Relaxed surfaces of ZnSiP2 (Pna21)

Miller indices refer to the conventional cell with roughly a = 6.5 Å, b = 7.6 Å, c = 6.2 Å. A slab's termination, or an adsorbate's site, needn't be the most stable one. Unless it was free, the lattice is the bulk crystal's, which may come from another functional.

A (010) slab (16 P, 8 Si and 8 Zn atoms), relaxed in r2SCAN:
32
Lattice="6.2029 0 0 0 6.456 0 0 0 27.2884" pbc="T T F"
P 5.544 5.964 6.683
P 2.198 3.654 7.027
Zn 3.382 5.654 7.382
Si 0.11 4.16 7.505
Zn 6.182 0.497 8.79
P 5.315 2.707 8.84
Si 3.032 2.765 8.905
P 2.345 0.604 8.963
P 2.33 3.821 10.772
Zn 6.163 3.752 10.834
Si 3.058 5.959 10.805
P 5.332 5.975 10.822
P 2.224 0.446 12.652
Si 6.16 0.444 12.69
Zn 3.071 2.645 12.692
P 5.432 2.579 12.761
P 5.432 5.807 14.527
P 2.224 3.674 14.636
Si 6.16 3.672 14.598
Zn 3.071 5.873 14.597
Zn 6.163 0.524 16.454
P 2.33 0.593 16.517
Si 3.058 2.731 16.483
P 5.332 2.747 16.466
P 2.345 3.832 18.326
P 5.315 5.935 18.448
Si 3.032 5.993 18.384
Zn 6.182 3.725 18.498
Si 0.11 0.932 19.783
Zn 3.382 2.426 19.906
P 2.198 0.426 20.262
P 5.544 2.736 20.606

A (010) slab (16 P, 8 Si and 8 Zn atoms), relaxed in r2SCAN:
32
Lattice="6.2029 0 0 0 6.456 0 0 0 27.2852" pbc="T T F"
P 2.251 0.28 6.741
P 5.499 2.631 7.003
Zn 3.228 2.246 7.416
Si 0.309 0.725 7.474
P 5.411 5.825 8.826
Zn 3.021 5.91 8.827
Si 6.163 3.688 8.874
P 2.238 3.688 8.969
P 2.334 0.599 10.842
Zn 6.163 0.574 10.803
Si 3.056 2.744 10.831
P 5.328 2.775 10.754
P 2.333 3.835 12.659
Zn 6.174 3.792 12.699
Si 3.052 5.97 12.683
P 5.323 5.991 12.745
P 2.221 0.465 14.54
Si 6.154 0.486 14.602
P 5.434 2.621 14.626
Zn 3.073 2.664 14.586
P 5.435 5.857 16.443
P 2.227 3.681 16.531
Si 6.157 3.713 16.454
Zn 3.062 5.882 16.482
P 5.339 2.768 18.316
Si 3.062 2.768 18.411
Zn 6.122 0.546 18.458
P 2.309 0.631 18.459
Si 3.41 5.731 19.811
Zn 0.126 4.21 19.869
P 2.398 3.825 20.282
P 5.352 6.176 20.545

A (100) slab (16 P, 8 Si and 8 Zn atoms), relaxed in r2SCAN:
32
Lattice="6.2029 0 0 0 7.5699 0 0 0 24.8368" pbc="T T F"
P 5.619 4.798 6.702
P 5.338 0.897 7.107
Zn 3.471 4.689 7.4
Si 3.279 0.858 7.677
Si 6.074 6.516 7.99
P 2.178 6.579 7.96
Zn 6.101 2.963 8.075
P 2.301 2.775 8.195
Zn 3.083 6.646 10.231
P 5.445 6.597 10.187
P 5.321 2.91 10.337
Si 3.055 2.869 10.35
P 2.208 4.721 11.276
Si 6.133 4.764 11.292
P 2.323 1.019 11.398
Zn 6.161 0.959 11.353
P 5.424 4.804 13.439
Si 3.031 0.979 13.545
Zn 3.06 4.744 13.484
P 5.309 0.936 13.561
P 2.219 6.695 14.5
Si 6.156 6.654 14.487
P 2.343 2.812 14.65
Zn 6.185 2.861 14.606
P 5.403 6.56 16.642
Si 2.973 2.731 16.847
Zn 2.999 6.748 16.762
P 5.28 2.794 16.877
Si 0.177 4.643 17.16
Zn 0.37 0.904 17.437
P 2.237 4.681 17.73
P 2.517 1.013 18.135

A (110) slab (24 P, 12 Si and 12 Zn atoms), relaxed in r2SCAN with the first 16 atoms held:
48
Lattice="6.2029 0 0 0 9.949 0 0 0 27.8215" pbc="T T F"
Zn 0.003 1.606 11.891
P 2.367 1.676 11.882
Zn 3.105 9.392 12.244
P 5.469 9.322 12.253
Zn 0.003 5.154 13.108
P 2.367 5.134 13.176
Si 3.09 3.03 13.534
P 5.358 3.004 13.592
P 2.257 8.575 14.291
Si 6.191 8.636 14.274
Si 3.09 6.551 14.774
P 5.358 6.613 14.756
P 2.257 2.235 15.456
Si 6.191 2.208 15.513
Zn 3.105 0.084 15.939
P 5.469 0.104 15.872
P 2.462 7.552 6.817
P 5.521 4.971 7.238
Zn 0.302 7.038 7.393
Zn 3.34 5.593 7.673
P 2.448 0.956 8.148
Si 3.031 8.759 8.568
Zn 0.218 0.814 8.664
P 5.35 8.71 8.673
Si 6.156 4.471 9.272
P 2.242 4.354 9.363
Si 3.07 2.315 9.803
P 5.337 2.453 9.874
Si 6.2 7.932 10.607
P 2.269 7.995 10.577
Zn 3.103 5.83 10.989
P 5.473 5.835 10.986
Zn 0.001 5.779 16.78
P 2.365 5.861 16.815
Zn 3.101 3.625 17.139
P 5.468 3.543 17.193
Zn 6.189 9.425 18.03
P 2.344 9.283 18.066
Si 3.08 7.189 18.479
P 5.346 7.265 18.496
Si 6.139 2.814 19.216
Si 3.309 0.878 19.267
P 2.223 2.776 19.257
P 5.398 0.787 19.845
Si 0.193 6.007 19.919
Zn 3.329 4.478 20.349
P 2.254 6.532 20.462
P 5.566 4.231 20.881

A (120) slab (32 P, 16 Si and 16 Zn atoms), relaxed in r2SCAN:
64
Lattice="6.2029 0 0 0 14.9674 0 0 0 24.9877" pbc="T T F"
P 2.499 3.878 6.755
P 2.307 14.929 6.757
P 2.456 7.479 7.005
P 2.248 11.086 6.974
Zn 0.356 3.69 7.457
Si 0.367 14.901 7.533
Zn 0.236 7.465 7.554
Si 0.2 11.205 7.618
Zn 2.983 1.922 7.959
P 5.371 13.086 8.031
P 5.415 1.734 8.142
Si 3.004 5.557 8.091
P 5.277 9.403 8.106
Zn 2.96 13.083 8.067
P 5.316 5.556 8.223
Si 2.977 9.317 8.164
P 2.236 5.522 10.226
P 2.229 1.734 10.272
Si 6.163 1.791 10.296
Si 6.176 5.481 10.305
P 2.323 9.372 10.328
Zn 6.166 9.279 10.376
P 2.317 13.077 10.385
Zn 6.156 13.081 10.392
P 5.426 3.635 11.349
P 5.305 0.037 11.402
Zn 3.059 3.644 11.374
P 5.418 7.298 11.423
Zn 3.055 7.374 11.386
Si 3.026 11.208 11.422
Si 3.032 14.961 11.419
P 5.299 11.18 11.478
P 2.197 11.098 13.51
P 2.317 0.012 13.564
P 2.325 3.676 13.639
Zn 6.16 3.666 13.613
P 2.203 7.273 13.586
Si 6.133 7.317 13.568
Si 6.128 11.07 13.566
Zn 6.156 14.904 13.602
Zn 3.054 9.197 14.596
P 5.418 9.201 14.603
Zn 3.065 12.998 14.611
Si 3.074 1.83 14.682
Si 3.061 5.519 14.692
P 5.33 5.577 14.716
P 5.425 12.906 14.66
P 5.338 1.788 14.761
P 2.214 1.755 16.764
P 2.314 5.576 16.846
Si 6.079 12.961 16.823
Si 6.105 1.754 16.897
Zn 6.061 9.195 16.92
P 2.175 12.875 16.882
Zn 6.085 5.388 17.029
P 2.269 9.192 16.957
Si 3.301 11.073 17.369
Zn 3.337 14.812 17.433
Zn 3.458 3.62 17.531
Si 3.468 7.377 17.455
P 5.349 11.191 18.014
P 5.558 14.799 17.983
P 5.6 3.432 18.233
P 5.408 7.348 18.23

A (210) slab (32 P, 16 Si and 16 Zn atoms), relaxed in r2SCAN with the first 24 atoms held:
64
Lattice="6.2029 0 0 0 16.4588 0 0 0 25.2268" pbc="T T F"
Si 3.09 12.716 10.675
P 5.358 12.673 10.722
Zn 0.003 14.87 10.902
P 2.367 14.831 10.961
P 5.469 2.644 11.33
Zn 3.105 2.714 11.342
Zn 0.003 4.884 11.651
P 2.367 4.953 11.663
P 5.469 9.225 12.032
Zn 3.105 9.186 12.091
Si 6.191 11.34 12.318
P 2.257 11.383 12.271
Si 3.09 15.707 12.909
P 5.358 15.77 12.91
P 2.257 1.323 13.052
Si 6.191 1.386 13.054
Si 3.09 5.753 13.644
P 5.358 5.71 13.691
Zn 0.003 7.907 13.871
P 2.367 7.867 13.93
P 5.469 12.139 14.299
Zn 3.105 12.209 14.311
Zn 0.003 14.379 14.62
P 2.367 14.449 14.633
P 5.353 13.153 6.839
P 2.253 15.309 6.915
Si 3.283 13.488 7.511
Si 0.185 14.911 7.564
P 5.331 3.11 7.669
P 2.41 5.396 7.935
P 5.63 9.492 8.1
Si 3.258 3.427 8.293
Zn 0.156 5.082 8.385
Zn 3.469 9.775 8.729
Zn 6.129 11.689 8.697
P 2.335 11.899 8.687
Zn 3.104 16.053 9.079
P 5.452 16.194 9.064
P 2.233 1.776 9.259
Si 6.168 1.871 9.34
Si 3.079 6.246 9.945
P 5.34 6.363 9.972
Si 6.159 8.482 9.997
P 2.238 8.316 10.053
P 5.464 2.306 14.969
Zn 3.088 2.19 15.159
P 2.266 4.418 15.246
Si 6.177 4.438 15.376
P 5.35 8.765 15.911
Si 3.059 8.638 15.972
P 2.231 10.747 15.955
Si 6.171 10.834 16.034
Zn 0.353 0.863 16.464
Si 2.982 15.435 16.613
P 5.286 15.354 16.679
Zn 3.396 5.634 16.979
P 2.513 1.048 17.112
Zn 0.29 7.095 17.182
P 5.566 4.977 17.408
Zn 3.248 12.057 17.543
Si 0.143 13.701 17.6
P 2.46 7.583 17.787
P 5.497 11.728 18.004
P 2.204 14.017 18.197

A (320) slab (48 P, 24 Si and 24 Zn atoms), relaxed in r2SCAN with the first 48 atoms held:
96
Lattice="6.2029 0 0 0 26.1237 0 0 0 25.2486" pbc="T T F"
Zn 3.105 0.435 10.724
P 5.469 0.467 10.662
P 2.257 2.638 10.654
Si 6.191 2.601 10.705
P 2.257 9.084 10.702
Si 6.191 9.147 10.696
Zn 3.105 20.043 10.716
P 5.469 19.972 10.712
Si 3.09 7.006 10.796
P 5.358 7.07 10.79
P 5.358 13.515 10.838
Si 3.09 13.553 10.787
Zn 0.003 15.719 10.768
P 2.367 15.686 10.83
Zn 0.003 22.234 10.776
P 2.367 22.305 10.78
P 5.469 10.239 12.532
P 2.257 12.41 12.524
P 5.469 3.62 12.582
Zn 3.105 3.691 12.586
Zn 0.003 5.882 12.647
Zn 3.105 10.206 12.595
Si 6.191 12.372 12.576
P 2.257 18.856 12.573
Si 6.191 18.919 12.567
Zn 0.003 25.49 12.638
P 2.367 5.953 12.651
Si 3.09 16.778 12.666
P 5.358 16.841 12.661
Si 3.09 23.324 12.658
P 5.358 23.287 12.709
P 2.367 25.458 12.701
P 2.257 2.503 14.444
Si 6.191 2.567 14.438
P 5.469 20.011 14.403
Si 6.191 22.144 14.447
P 2.257 22.181 14.395
Si 3.09 0.426 14.537
P 5.358 0.489 14.531
Si 3.09 6.972 14.528
Zn 0.003 9.138 14.509
P 5.469 13.392 14.453
Zn 3.105 13.462 14.457
Zn 0.003 15.654 14.518
P 2.367 15.724 14.522
Zn 3.105 19.978 14.466
P 5.358 6.935 14.58
P 2.367 9.105 14.572
P 5.545 0.285 6.791
P 2.45 2.941 6.909
P 2.4 22.293 7.047
P 5.312 19.979 7.123
Zn 3.388 0.877 7.358
Zn 0.29 2.302 7.363
Zn 0.152 22.007 7.548
Si 3.252 20.383 7.672
P 5.651 16.631 8.658
Si 6.159 25.59 8.722
P 5.596 10.022 8.77
P 2.491 12.732 8.833
P 2.192 18.848 8.779
P 2.249 25.471 8.791
P 5.346 3.705 8.935
Si 3.032 3.799 8.853
P 2.483 5.997 8.883
Si 6.091 18.759 8.867
Si 3.071 23.403 8.907
P 5.335 23.492 8.973
Zn 3.479 16.934 9.184
Zn 0.253 5.697 9.286
Zn 3.438 10.655 9.271
Zn 0.335 12.067 9.283
Si 0.2 5.481 15.793
Zn 3.313 3.903 15.904
Si 3.359 10.421 15.968
Zn 0.389 25.31 16.016
Si 6.141 12.286 16.299
P 5.445 23.209 16.313
Zn 3.033 23.453 16.262
P 5.556 3.568 16.385
P 2.263 5.936 16.355
P 2.228 12.242 16.385
Si 3.082 16.745 16.405
P 2.363 18.893 16.447
Zn 0.014 19.034 16.416
P 5.424 10.176 16.544
P 5.353 16.833 16.47
P 2.555 25.715 16.546
Si 0.191 15.313 17.615
Zn 3.335 13.73 17.738
Si 0.197 21.771 17.665
Si 3.301 20.352 17.788
P 5.57 13.38 18.207
P 2.256 15.725 18.227
P 2.266 22.191 18.281
P 5.37 20.02 18.464
